Relaxed surfaces of Bi3Te2Se (P-3m1)

Miller indices refer to the conventional cell with roughly a = 4.4 Å, c = 24.4 Å. A slab's termination, or an adsorbate's site, needn't be the most stable one. Unless it was free, the lattice is the bulk crystal's, which may come from another functional.

A (0001) slab with N added as an adsorbate (18 Bi, 1 N, 6 Se and 12 Te atoms), relaxed in RPBE with the first 30 atoms held:
37
Lattice="0 7.527 0 -6.5186 3.7635 0 0 0 35.9787" pbc="T T F"
Te -4.346 2.509 2.783
Te 0 2.509 2.783
Te -2.173 6.273 2.783
Bi 0 0 4.565
Bi -2.173 3.764 4.565
Bi -4.346 7.527 4.565
Se -2.173 1.255 6.475
Se -4.346 5.018 6.475
Se 0 5.018 6.475
Bi -4.346 2.509 8.376
Bi 0 2.509 8.376
Bi -2.173 6.273 8.376
Te 0 0 10.16
Te -2.173 3.764 10.16
Te -4.346 7.527 10.16
Bi -2.173 1.255 15.864
Bi -4.346 5.018 15.864
Bi 0 5.018 15.864
Bi -4.346 2.509 17.615
Bi 0 2.509 17.615
Bi -2.173 6.273 17.615
Te 0 0 23.318
Te -2.173 3.764 23.318
Te -4.346 7.527 23.318
Bi -2.173 1.255 25.103
Bi -4.346 5.018 25.103
Bi 0 5.018 25.103
Se -4.346 2.509 27.004
Se 0 2.509 27.004
Se -2.173 6.273 27.004
Bi -4.419 7.582 28.813
Bi -0.084 7.563 28.813
Bi -2.19 3.773 29.366
Te -2.188 8.605 30.735
Te -6.373 8.883 30.735
Te -4.94 5.361 31.045
N -3.24 4.38 31.187

A (0001) slab with N added as an adsorbate (18 Bi, 1 N, 6 Se and 12 Te atoms), relaxed in RPBE with the first 30 atoms held:
37
Lattice="0 7.527 0 -6.5186 3.7635 0 0 0 35.9787" pbc="T T F"
Te -4.346 2.509 2.783
Te 0 2.509 2.783
Te -2.173 6.273 2.783
Bi 0 0 4.565
Bi -2.173 3.764 4.565
Bi -4.346 7.527 4.565
Se -2.173 1.255 6.475
Se -4.346 5.018 6.475
Se 0 5.018 6.475
Bi -4.346 2.509 8.376
Bi 0 2.509 8.376
Bi -2.173 6.273 8.376
Te 0 0 10.16
Te -2.173 3.764 10.16
Te -4.346 7.527 10.16
Bi -2.173 1.255 15.864
Bi -4.346 5.018 15.864
Bi 0 5.018 15.864
Bi -4.346 2.509 17.615
Bi 0 2.509 17.615
Bi -2.173 6.273 17.615
Te 0 0 23.318
Te -2.173 3.764 23.318
Te -4.346 7.527 23.318
Bi -2.173 1.255 25.103
Bi -4.346 5.018 25.103
Bi 0 5.018 25.103
Se -4.346 2.509 27.004
Se 0 2.509 27.004
Se -2.173 6.273 27.004
Bi -2.034 3.844 28.724
Bi -0.012 0.039 29.042
Bi -4.318 7.497 29.042
Te -6.496 8.794 30.679
N -2.807 3.397 30.823
Te -4.447 4.794 30.97
Te -2.418 8.806 30.97

A (0001) slab (18 Bi, 6 Se and 12 Te atoms), relaxed in RPBE with the first 30 atoms held:
36
Lattice="0 7.527 0 -6.5186 3.7635 0 0 0 35.9787" pbc="T T F"
Te -4.346 2.509 2.783
Te 0 2.509 2.783
Te -2.173 6.273 2.783
Bi 0 0 4.565
Bi -2.173 3.764 4.565
Bi -4.346 7.527 4.565
Se -2.173 1.255 6.475
Se -4.346 5.018 6.475
Se 0 5.018 6.475
Bi -4.346 2.509 8.376
Bi 0 2.509 8.376
Bi -2.173 6.273 8.376
Te 0 0 10.16
Te -2.173 3.764 10.16
Te -4.346 7.527 10.16
Bi -2.173 1.255 15.864
Bi -4.346 5.018 15.864
Bi 0 5.018 15.864
Bi -4.346 2.509 17.615
Bi 0 2.509 17.615
Bi -2.173 6.273 17.615
Te 0 0 23.318
Te -2.173 3.764 23.318
Te -4.346 7.527 23.318
Bi -2.173 1.255 25.103
Bi -4.346 5.018 25.103
Bi 0 5.018 25.103
Se -4.346 2.509 27.004
Se 0 2.509 27.004
Se -2.173 6.273 27.004
Bi -6.518 3.763 28.919
Bi -2.171 3.762 28.922
Bi -4.345 7.527 28.919
Te -2.171 1.253 30.701
Te -4.344 5.017 30.701
Te -6.516 8.781 30.701

A (0001) slab with BiSeTe2 beyond the crystal's formula (10 Bi, 4 Se and 8 Te atoms), relaxed in r2SCAN+rVV10:
22
Lattice="4.3457 0 0 -2.1729 3.7635 0 0 0 56.2068" pbc="T T F"
Te 0 0 7.229
Bi 2.173 1.255 8.956
Se 0 2.509 10.79
Bi 0 0 12.615
Te 2.173 1.255 14.353
Te 0 2.509 17.408
Bi 0 0 19.135
Se 2.173 1.255 20.975
Bi 0 2.509 22.777
Te 0 0 24.528
Bi 2.173 1.255 27.261
Bi 0 2.509 28.946
Te 0 0 31.679
Bi 2.173 1.255 33.43
Se 0 2.509 35.232
Bi 0 0 37.072
Te 2.173 1.255 38.799
Te 0 2.509 41.854
Bi 0 0 43.592
Se 2.173 1.255 45.417
Bi 0 2.509 47.251
Te 0 0 48.978

A (0001) slab with Bi2 beyond the crystal's formula (8 Bi, 2 Se and 4 Te atoms), relaxed in r2SCAN+rVV10:
14
Lattice="4.3457 0 0 -2.1729 3.7635 0 0 0 40.6104" pbc="T T F"
Bi 2.173 1.255 7.208
Bi 0 2.509 8.897
Te 0 0 11.654
Bi 2.173 1.255 13.402
Se 0 2.509 15.213
Bi 0 0 17.045
Te 2.173 1.255 18.777
Te 0 2.509 21.833
Bi 0 0 23.565
Se 2.173 1.255 25.397
Bi 0 2.509 27.208
Te 0 0 28.957
Bi 2.173 1.255 31.714
Bi 0 2.509 33.402

A (0001) slab with H added as an adsorbate (18 Bi, 1 H, 6 Se and 12 Te atoms), relaxed in RPBE with the first 30 atoms held:
37
Lattice="0 7.527 0 -6.5186 3.7635 0 0 0 35.9787" pbc="T T F"
Te -4.346 2.509 2.783
Te 0 2.509 2.783
Te -2.173 6.273 2.783
Bi 0 0 4.565
Bi -2.173 3.764 4.565
Bi -4.346 7.527 4.565
Se -2.173 1.255 6.475
Se -4.346 5.018 6.475
Se 0 5.018 6.475
Bi -4.346 2.509 8.376
Bi 0 2.509 8.376
Bi -2.173 6.273 8.376
Te 0 0 10.16
Te -2.173 3.764 10.16
Te -4.346 7.527 10.16
Bi -2.173 1.255 15.864
Bi -4.346 5.018 15.864
Bi 0 5.018 15.864
Bi -4.346 2.509 17.615
Bi 0 2.509 17.615
Bi -2.173 6.273 17.615
Te 0 0 23.318
Te -2.173 3.764 23.318
Te -4.346 7.527 23.318
Bi -2.173 1.255 25.103
Bi -4.346 5.018 25.103
Bi 0 5.018 25.103
Se -4.346 2.509 27.004
Se 0 2.509 27.004
Se -2.173 6.273 27.004
Bi -4.346 7.623 28.828
Bi -2.141 3.718 28.918
Bi -0.034 7.482 28.912
Te -6.506 8.73 30.672
Te -2.184 8.728 30.673
Te -4.348 4.768 30.934
H -4.361 3.245 31.714

A (0001) slab with H added as an adsorbate (18 Bi, 1 H, 6 Se and 12 Te atoms), relaxed in RPBE with the first 30 atoms held:
37
Lattice="0 7.527 0 -6.5186 3.7635 0 0 0 35.9787" pbc="T T F"
Te -4.346 2.509 2.783
Te 0 2.509 2.783
Te -2.173 6.273 2.783
Bi 0 0 4.565
Bi -2.173 3.764 4.565
Bi -4.346 7.527 4.565
Se -2.173 1.255 6.475
Se -4.346 5.018 6.475
Se 0 5.018 6.475
Bi -4.346 2.509 8.376
Bi 0 2.509 8.376
Bi -2.173 6.273 8.376
Te 0 0 10.16
Te -2.173 3.764 10.16
Te -4.346 7.527 10.16
Bi -2.173 1.255 15.864
Bi -4.346 5.018 15.864
Bi 0 5.018 15.864
Bi -4.346 2.509 17.615
Bi 0 2.509 17.615
Bi -2.173 6.273 17.615
Te 0 0 23.318
Te -2.173 3.764 23.318
Te -4.346 7.527 23.318
Bi -2.173 1.255 25.103
Bi -4.346 5.018 25.103
Bi 0 5.018 25.103
Se -4.346 2.509 27.004
Se 0 2.509 27.004
Se -2.173 6.273 27.004
Bi -2.06 3.698 28.87
Bi -0.113 7.462 28.87
Bi -4.346 7.657 28.87
Te -2.173 1.255 30.677
Te 0 5.018 30.677
Te -4.346 5.018 30.773
H -4.346 5.018 32.489

A (0001) slab with H added as an adsorbate (18 Bi, 1 H, 6 Se and 12 Te atoms), relaxed in RPBE with the first 30 atoms held:
37
Lattice="0 7.527 0 -6.5186 3.7635 0 0 0 35.9787" pbc="T T F"
Te -4.346 2.509 2.783
Te 0 2.509 2.783
Te -2.173 6.273 2.783
Bi 0 0 4.565
Bi -2.173 3.764 4.565
Bi -4.346 7.527 4.565
Se -2.173 1.255 6.475
Se -4.346 5.018 6.475
Se 0 5.018 6.475
Bi -4.346 2.509 8.376
Bi 0 2.509 8.376
Bi -2.173 6.273 8.376
Te 0 0 10.16
Te -2.173 3.764 10.16
Te -4.346 7.527 10.16
Bi -2.173 1.255 15.864
Bi -4.346 5.018 15.864
Bi 0 5.018 15.864
Bi -4.346 2.509 17.615
Bi 0 2.509 17.615
Bi -2.173 6.273 17.615
Te 0 0 23.318
Te -2.173 3.764 23.318
Te -4.346 7.527 23.318
Bi -2.173 1.255 25.103
Bi -4.346 5.018 25.103
Bi 0 5.018 25.103
Se -4.346 2.509 27.004
Se 0 2.509 27.004
Se -2.173 6.273 27.004
Bi 0 7.434 28.75
Bi -2.139 3.727 28.962
Bi -4.38 7.491 28.962
Te 0 5.056 30.675
Te -1.965 1.286 30.779
Te -4.554 5.049 30.779
H 0 1.586 31.154

A (0001) slab with C added as an adsorbate (18 Bi, 1 C, 6 Se and 12 Te atoms), relaxed in RPBE with the first 30 atoms held:
37
Lattice="0 7.527 0 -6.5186 3.7635 0 0 0 35.9787" pbc="T T F"
Te -4.346 2.509 2.783
Te 0 2.509 2.783
Te -2.173 6.273 2.783
Bi 0 0 4.565
Bi -2.173 3.764 4.565
Bi -4.346 7.527 4.565
Se -2.173 1.255 6.475
Se -4.346 5.018 6.475
Se 0 5.018 6.475
Bi -4.346 2.509 8.376
Bi 0 2.509 8.376
Bi -2.173 6.273 8.376
Te 0 0 10.16
Te -2.173 3.764 10.16
Te -4.346 7.527 10.16
Bi -2.173 1.255 15.864
Bi -4.346 5.018 15.864
Bi 0 5.018 15.864
Bi -4.346 2.509 17.615
Bi 0 2.509 17.615
Bi -2.173 6.273 17.615
Te 0 0 23.318
Te -2.173 3.764 23.318
Te -4.346 7.527 23.318
Bi -2.173 1.255 25.103
Bi -4.346 5.018 25.103
Bi 0 5.018 25.103
Se -4.346 2.509 27.004
Se 0 2.509 27.004
Se -2.173 6.273 27.004
Bi -2.031 3.842 28.797
Bi -4.207 7.611 28.797
Bi -6.496 3.776 29.331
Te -2.263 1.383 30.728
Te -6.453 8.639 30.728
Te -3.752 5.361 31.191
C -5.504 4.349 31.328

A (0001) slab with C added as an adsorbate (18 Bi, 1 C, 6 Se and 12 Te atoms), relaxed in RPBE with the first 30 atoms held:
37
Lattice="0 7.527 0 -6.5186 3.7635 0 0 0 35.9787" pbc="T T F"
Te -4.346 2.509 2.783
Te 0 2.509 2.783
Te -2.173 6.273 2.783
Bi 0 0 4.565
Bi -2.173 3.764 4.565
Bi -4.346 7.527 4.565
Se -2.173 1.255 6.475
Se -4.346 5.018 6.475
Se 0 5.018 6.475
Bi -4.346 2.509 8.376
Bi 0 2.509 8.376
Bi -2.173 6.273 8.376
Te 0 0 10.16
Te -2.173 3.764 10.16
Te -4.346 7.527 10.16
Bi -2.173 1.255 15.864
Bi -4.346 5.018 15.864
Bi 0 5.018 15.864
Bi -4.346 2.509 17.615
Bi 0 2.509 17.615
Bi -2.173 6.273 17.615
Te 0 0 23.318
Te -2.173 3.764 23.318
Te -4.346 7.527 23.318
Bi -2.173 1.255 25.103
Bi -4.346 5.018 25.103
Bi 0 5.018 25.103
Se -4.346 2.509 27.004
Se 0 2.509 27.004
Se -2.173 6.273 27.004
Bi -1.96 3.887 28.796
Bi -0.001 0.074 28.993
Bi -4.283 7.489 28.993
Te -6.429 8.833 30.656
C -2.732 3.441 30.92
Te -4.461 4.699 31.058
Te -2.506 8.841 31.058

A (0001) slab with C added as an adsorbate (18 Bi, 1 C, 6 Se and 12 Te atoms), relaxed in RPBE with the first 30 atoms held:
37
Lattice="0 7.527 0 -6.5186 3.7635 0 0 0 35.9787" pbc="T T F"
Te -4.346 2.509 2.783
Te 0 2.509 2.783
Te -2.173 6.273 2.783
Bi 0 0 4.565
Bi -2.173 3.764 4.565
Bi -4.346 7.527 4.565
Se -2.173 1.255 6.475
Se -4.346 5.018 6.475
Se 0 5.018 6.475
Bi -4.346 2.509 8.376
Bi 0 2.509 8.376
Bi -2.173 6.273 8.376
Te 0 0 10.16
Te -2.173 3.764 10.16
Te -4.346 7.527 10.16
Bi -2.173 1.255 15.864
Bi -4.346 5.018 15.864
Bi 0 5.018 15.864
Bi -4.346 2.509 17.615
Bi 0 2.509 17.615
Bi -2.173 6.273 17.615
Te 0 0 23.318
Te -2.173 3.764 23.318
Te -4.346 7.527 23.318
Bi -2.173 1.255 25.103
Bi -4.346 5.018 25.103
Bi 0 5.018 25.103
Se -4.346 2.509 27.004
Se 0 2.509 27.004
Se -2.173 6.273 27.004
Bi -2.244 3.933 28.704
Bi -6.136 3.783 29.063
Bi -4.62 7.692 29.288
C -4.094 3.934 30.167
Te -0.381 5.166 30.802
Te -3.176 2.18 31.125
Te -4.873 5.526 31.43

A (10-10) slab (18 Bi, 6 Se and 12 Te atoms), relaxed in r2SCAN+rVV10:
36
Lattice="4.3457 0 0 0 24.4635 0 0 0 28.2595" pbc="T T F"
Te 0 22.944 7.274
Te 2.173 8.857 8.414
Bi 2.173 21.392 8.453
Bi 0 7.34 9.668
Bi 0 13.72 9.854
Se 0 19.316 9.956
Bi 2.173 11.832 10.831
Bi 2.173 17.623 10.966
Te 2.173 22.909 11.003
Se 2.173 5.352 11.224
Te 0 15.664 12.07
Te 0 8.869 12.223
Bi 0 21.151 12.188
Bi 0 3.452 12.385
Bi 2.173 7.013 13.357
Te 2.173 1.639 13.453
Se 2.173 19.268 13.545
Bi 2.173 13.128 13.584
Se 0 5.196 14.714
Bi 0 11.335 14.676
Te 0 22.824 14.807
Bi 0 17.451 14.902
Bi 2.173 21.012 15.874
Te 2.173 15.594 16.037
Bi 2.173 3.313 16.071
Te 2.173 8.799 16.189
Se 0 19.111 17.036
Te 0 1.554 17.257
Bi 0 6.841 17.294
Bi 0 12.632 17.429
Se 2.173 5.147 18.304
Bi 2.173 10.744 18.406
Bi 2.173 17.124 18.592
Bi 0 3.071 19.806
Te 0 15.606 19.846
Te 2.173 1.52 20.986

A (10-10) slab (30 Bi, 10 Se and 20 Te atoms), relaxed in r2SCAN+rVV10:
60
Lattice="4.3457 0 0 0 24.4635 0 0 0 35.7865" pbc="T T F"
Te 0 23.213 7.32
Te 2.173 8.87 8.373
Bi 2.173 21.606 8.422
Bi 0 7.307 9.576
Bi 0 13.886 9.843
Se 0 19.444 9.8
Bi 2.173 12.012 10.816
Bi 2.173 17.775 10.906
Se 2.173 5.241 11.003
Te 2.173 22.998 11.038
Te 0 8.816 12.144
Te 0 15.831 12.136
Bi 0 21.181 12.14
Bi 0 3.463 12.198
Bi 2.173 6.963 13.241
Se 2.173 19.194 13.267
Te 2.173 1.676 13.464
Bi 2.173 13.254 13.591
Se 0 5.078 14.5
Bi 0 11.468 14.715
Te 0 22.886 14.802
Bi 0 17.53 14.871
Te 2.173 8.729 15.931
Bi 2.173 3.361 15.966
Bi 2.173 21.17 16.029
Te 2.173 15.827 16.086
Bi 0 6.976 17.105
Te 0 1.663 17.272
Bi 0 13.087 17.291
Se 0 19.261 17.277
Se 2.173 5.202 18.51
Bi 2.173 11.377 18.496
Te 2.173 22.801 18.514
Bi 2.173 17.488 18.681
Te 0 8.637 19.701
Bi 0 3.293 19.757
Bi 0 21.103 19.82
Te 0 15.735 19.856
Bi 2.173 6.933 20.915
Te 2.173 1.577 20.984
Bi 2.173 12.996 21.071
Se 2.173 19.386 21.287
Bi 0 11.21 22.195
Te 0 22.788 22.323
Se 0 5.269 22.519
Bi 0 17.501 22.546
Bi 2.173 3.282 23.646
Te 2.173 15.648 23.642
Bi 2.173 21.001 23.589
Te 2.173 8.633 23.651
Te 0 1.465 24.749
Se 0 19.223 24.783
Bi 0 6.689 24.88
Bi 0 12.452 24.971
Bi 2.173 10.577 25.944
Se 2.173 5.019 25.986
Bi 2.173 17.156 26.21
Bi 0 2.857 27.364
Te 0 15.593 27.413
Te 2.173 1.25 28.467

A (21-32) slab (48 Bi, 16 Se and 32 Te atoms), relaxed in r2SCAN+rVV10:
96
Lattice="11.4977 0 0 -3.2851 24.6284 0 0 0 25.6445" pbc="T T F"
Te 0.662 22.596 7.269
Te -0.758 8.2 7.454
Bi 7.043 10.683 7.639
Se 5.665 18.933 7.748
Bi 2.984 20.832 7.667
Bi 8.141 16.863 7.934
Te -0.86 15.236 8.009
Bi 1.636 6.501 8.11
Se 4.157 4.721 8.278
Bi 6.757 2.638 8.439
Te 6.592 7.863 8.425
Bi 1.909 12.731 8.501
Te 9.2 1.066 8.585
Te 8.102 22.409 8.566
Bi -0.97 20.838 8.849
Bi 4.151 10.666 8.87
Se 1.702 18.853 8.937
Bi 9.15 6.482 9.124
Bi 4.198 17.125 9.216
Te 6.512 15.064 9.46
Se 0.236 4.685 9.557
Bi 8.825 12.185 9.652
Bi 2.751 2.797 9.813
Bi 0.047 10.653 9.801
Te 5.11 0.891 10.046
Bi 6.547 20.412 10.04
Te 4.036 22.198 10.089
Se 8.874 18.309 10.313
Te 2.5 7.997 10.539
Bi -0.11 16.362 10.527
Bi 5.015 6.111 10.575
Se 7.39 4.233 10.796
Te 2.418 14.694 10.768
Bi 9.937 2.179 11.146
Te 0.938 0.594 11.406
Bi 4.969 12.085 11.395
Te -0.122 21.911 11.494
Bi 7.413 10.33 11.585
Se 4.796 18.165 11.7
Bi 2.397 20.223 11.657
Te 9.844 7.709 11.772
Se 3.358 4.112 12.142
Bi 0.824 6.016 12.128
Bi 7.434 16.516 12.151
Te -1.709 14.577 12.304
Bi 0.809 11.901 12.531
Bi 5.987 2.298 12.647
Te 8.286 0.374 12.804
Te 7.318 21.79 12.841
Bi -1.881 19.866 12.998
Bi 3.298 10.263 13.114
Te 5.815 7.586 13.341
Bi 8.17 5.648 13.493
Bi 3.282 16.148 13.517
Se 0.749 18.052 13.503
Se 10.808 3.998 13.945
Te 5.76 14.454 13.873
Bi 1.709 1.941 13.988
Bi 8.191 11.834 14.059
Te 4.229 0.253 14.151
Te 3.168 21.569 14.239
Bi -0.863 10.078 14.25
Bi 5.667 19.985 14.498
Se 8.214 17.931 14.849
Te 1.688 7.47 14.877
Bi 4.216 5.801 15.118
Te 1.606 14.167 15.106
Bi -0.908 16.052 15.069
Se 6.73 3.855 15.331
Bi 9.057 1.752 15.605
Te -1.004 21.273 15.599
Te -3.215 24.594 15.556
Bi 4.059 11.511 15.843
Bi 1.355 19.367 15.831
Bi 6.779 9.978 15.993
Se 3.87 17.478 16.088
Te 9.092 7.1 16.185
Bi -0.092 5.038 16.429
Bi 6.454 15.682 16.52
Se 2.404 3.311 16.708
Bi 5.077 1.326 16.796
Bi -0.045 11.498 16.774
Bi 2.197 9.432 17.143
Te 6.404 21.098 17.059
Te 4.217 24.383 17.078
Te 9.012 14.301 17.22
Bi 8.847 19.526 17.205
Se -0.05 17.442 17.366
Bi 2.47 15.662 17.534
Te 4.967 6.928 17.636
Bi 7.463 5.301 17.711
Se 9.939 3.23 17.897
Bi 1.122 1.332 17.978
Bi 8.561 11.48 18.005
Te 4.864 13.964 18.191
Te 0.159 24.196 18.376

A (10-16) slab (24 Bi, 8 Se and 16 Te atoms), relaxed in r2SCAN+rVV10 with the first 19 atoms held:
48
Lattice="4.3457 0 0 0 33.2921 0 0 0 25.0608" pbc="T T F"
Te 2.173 23.35 10.679
Bi 0 25.473 10.931
Te 2.173 9.073 11.159
Se 2.173 27.67 11.252
Bi 0 11.209 11.423
Bi 0 29.848 11.556
Se 2.173 13.388 11.727
Te 2.173 31.984 11.82
Bi 0 15.585 12.048
Te 2.173 17.708 12.3
Bi 0 1.561 12.761
Bi 2.173 3.652 12.983
Te 0 20.797 13.444
Bi 2.173 22.92 13.697
Te 0 6.521 13.924
Se 0 25.117 14.017
Bi 2.173 8.657 14.189
Bi 2.173 27.296 14.321
Se 0 10.835 14.492
Bi 0 6.951 7.493
Bi 2.173 8.976 8.038
Te 0 25.983 8.017
Te 0 11.772 8.458
Bi 2.173 28.13 8.463
Se 0 30.218 8.676
Bi 2.173 32.588 8.834
Bi 2.173 13.927 8.945
Te 0 1.278 9.087
Se 0 15.924 9.166
Bi 2.173 18.362 9.408
Te 0 20.34 9.479
Bi 2.173 4.064 9.988
Bi 0 6.115 10.382
Te 0 29.378 14.64
Bi 2.173 13.217 14.958
Bi 2.173 32.125 15.084
Te 0 15.278 15.195
Bi 0 0.814 15.687
Te 2.173 18.241 16.324
Bi 0 20.224 16.358
Se 2.173 22.663 16.638
Te 2.173 3.866 16.687
Bi 0 5.866 16.814
Bi 0 24.666 16.788
Se 2.173 8.334 16.994
Te 2.173 26.862 17.226
Bi 0 10.404 17.344
Te 2.173 12.54 17.815

A (10-13) slab (18 Bi, 6 Se and 12 Te atoms), relaxed in r2SCAN+rVV10 with the first 14 atoms held:
36
Lattice="4.3457 0 0 2.1729 26.9432 0 0 0 24.7233" pbc="T T F"
Bi 4.346 9.769 10.647
Te 2.173 12.789 10.659
Te 4.346 4.692 11.067
Bi 2.173 7.712 11.079
Bi 2.173 2.579 11.474
Se 4.346 0.412 11.855
Bi 4.346 25.167 12.227
Te 4.346 19.777 12.503
Te 2.173 23.069 12.641
Bi 2.173 17.68 12.917
Se 4.346 15.491 13.288
Bi 2.173 13.325 13.67
Bi 2.173 8.192 14.064
Te 4.346 11.211 14.076
Bi 4.346 9.971 7.672
Bi 2.173 12.093 7.782
Te 2.173 6.447 7.858
Bi 4.346 4.423 8.101
Se 2.173 2.11 8.651
Bi 2.173 26.862 8.933
Te 2.173 21.358 9.007
Te 4.346 24.78 9.111
Bi 4.346 19.467 9.55
Se 2.173 16.959 10.047
Bi 4.346 15.051 10.277
Bi 4.346 6.096 14.145
Te 2.173 3.104 14.541
Bi 4.346 0.948 14.747
Se 4.346 25.867 14.99
Bi 2.173 23.426 15.583
Te 2.173 18.185 15.928
Te 4.346 21.526 16.125
Bi 4.346 16.077 16.159
Se 2.173 13.92 16.375
Bi 4.346 11.526 17.003
Te 2.173 9.578 17.43

A (10-12) slab (18 Bi, 6 Se and 12 Te atoms), relaxed in r2SCAN+rVV10 with the first 15 atoms held:
36
Lattice="4.3457 0 0 0 25.5953 0 0 0 25.4512" pbc="T T F"
Te 0 23.362 10.524
Te 2.173 20.081 10.827
Bi 0 7.933 11.027
Te 2.173 4.939 11.418
Bi 0 18.058 11.517
Bi 0 2.899 12.103
Se 2.173 15.938 12.177
Se 2.173 0.803 12.771
Bi 0 13.842 12.845
Bi 0 24.279 13.431
Te 2.173 11.802 13.53
Bi 0 8.808 13.921
Te 2.173 22.255 14.121
Te 0 18.974 14.424
Bi 2.173 6.827 14.624
Te 0 21.132 7.182
Te 0 6.111 7.873
Bi 2.173 19.325 7.961
Bi 2.173 4.243 8.556
Se 0 16.98 8.829
Bi 2.173 15.033 9.371
Se 0 1.957 9.547
Te 0 12.914 9.884
Bi 2.173 25.413 10.021
Bi 2.173 10.001 10.67
Bi 2.173 16.907 14.968
Te 0 3.914 15.291
Se 0 14.8 15.552
Bi 2.173 1.683 15.722
Se 0 25.382 16.167
Bi 2.173 12.538 16.419
Te 0 10.585 16.97
Bi 2.173 23 16.997
Bi 2.173 7.231 17.582
Te 0 21.206 17.787
Bi 0 5.139 17.962

A (21-33) slab (48 Bi, 16 Se and 32 Te atoms), relaxed in r2SCAN+rVV10 with the first 36 atoms held:
96
Lattice="11.4977 0 0 0.8213 24.8329 0 0 0 25.7269" pbc="T T F"
Te 9.855 7.046 10.845
Bi 7.391 9.834 10.85
Bi 0.821 5.242 11.012
Se 3.285 3.381 11.168
Bi 5.749 1.495 11.321
Te 11.498 21.458 11.434
Te 9.034 24.541 11.49
Bi 2.464 19.672 11.604
Se 4.928 17.785 11.756
Bi 7.391 15.924 11.912
Bi 0.821 11.333 12.074
Te 9.855 14.12 12.079
Te 5.749 6.802 12.247
Bi 3.285 9.589 12.251
Bi 8.213 4.998 12.413
Se 10.676 3.136 12.57
Bi 1.643 1.25 12.722
Te 7.391 21.214 12.835
Te 4.928 24.297 12.892
Bi 9.855 19.427 13.005
Se 0.821 17.541 13.157
Bi 3.285 15.679 13.314
Bi 8.213 11.088 13.476
Te 5.749 13.875 13.48
Te 1.643 6.558 13.648
Bi 10.676 9.345 13.653
Bi 4.106 4.753 13.814
Se 6.57 2.892 13.971
Bi 9.034 1.006 14.123
Te 3.285 20.969 14.237
Te 0.821 24.052 14.293
Bi 5.749 19.183 14.406
Se 8.213 17.297 14.559
Bi 10.676 15.435 14.715
Bi 4.106 10.844 14.877
Te 1.643 13.631 14.882
Te 12.209 22.224 7.227
Bi 3.045 20.46 7.611
Se 5.671 18.545 7.681
Te 10.626 14.875 7.767
Bi 8.169 16.613 7.813
Te 6.586 7.571 8.026
Bi 1.718 12.248 8.173
Bi 3.775 10.094 8.343
Bi 8.895 5.677 8.401
Te 8.164 22.009 8.514
Te 5.039 0.43 8.705
Bi 2.594 1.978 8.654
Se 11.485 3.959 8.667
Se 1.733 18.44 8.818
Bi 10.585 20.432 8.783
Te 6.475 14.67 9.117
Bi 4.223 16.787 9.184
Te 2.403 7.437 9.355
Bi 11.319 10.279 9.434
Bi 4.868 5.819 9.56
Bi 8.977 12.164 9.643
Se 7.523 3.827 9.813
Bi 6.629 20.033 10.019
Te 0.909 0.062 10.088
Bi 10.008 1.973 10.08
Te 4.089 21.745 10.061
Se 8.921 17.86 10.187
Bi 11.474 15.954 10.283
Te 2.42 14.211 10.511
Bi 4.938 11.577 10.66
Bi 6.56 9.1 15.067
Te 9.077 6.466 15.216
Bi 11.522 4.723 15.444
Se 2.576 2.817 15.54
Bi 1.49 18.704 15.647
Te 10.588 20.615 15.639
Bi 4.869 0.644 15.708
Te 8.23 23.765 15.666
Se 3.975 16.851 15.914
Bi 2.521 8.513 16.084
Bi 6.629 14.858 16.167
Bi 11.676 10.399 16.293
Te 9.094 13.241 16.372
Bi 7.274 3.89 16.543
Te 5.023 6.008 16.61
Bi 0.912 0.245 16.944
Se 9.765 2.238 16.909
Te 6.459 20.247 17.022
Se 11.511 16.719 17.06
Bi 8.903 18.7 17.073
Te 4.155 23.501 17.213
Bi 2.603 15 17.326
Bi 7.723 10.584 17.384
Bi 9.78 8.429 17.554
Te 4.911 13.107 17.701
Bi 3.328 4.064 17.914
Se 5.827 2.132 18.046
Te 0.872 5.802 17.959
Bi 8.453 0.217 18.116
Te 11.607 23.286 18.5
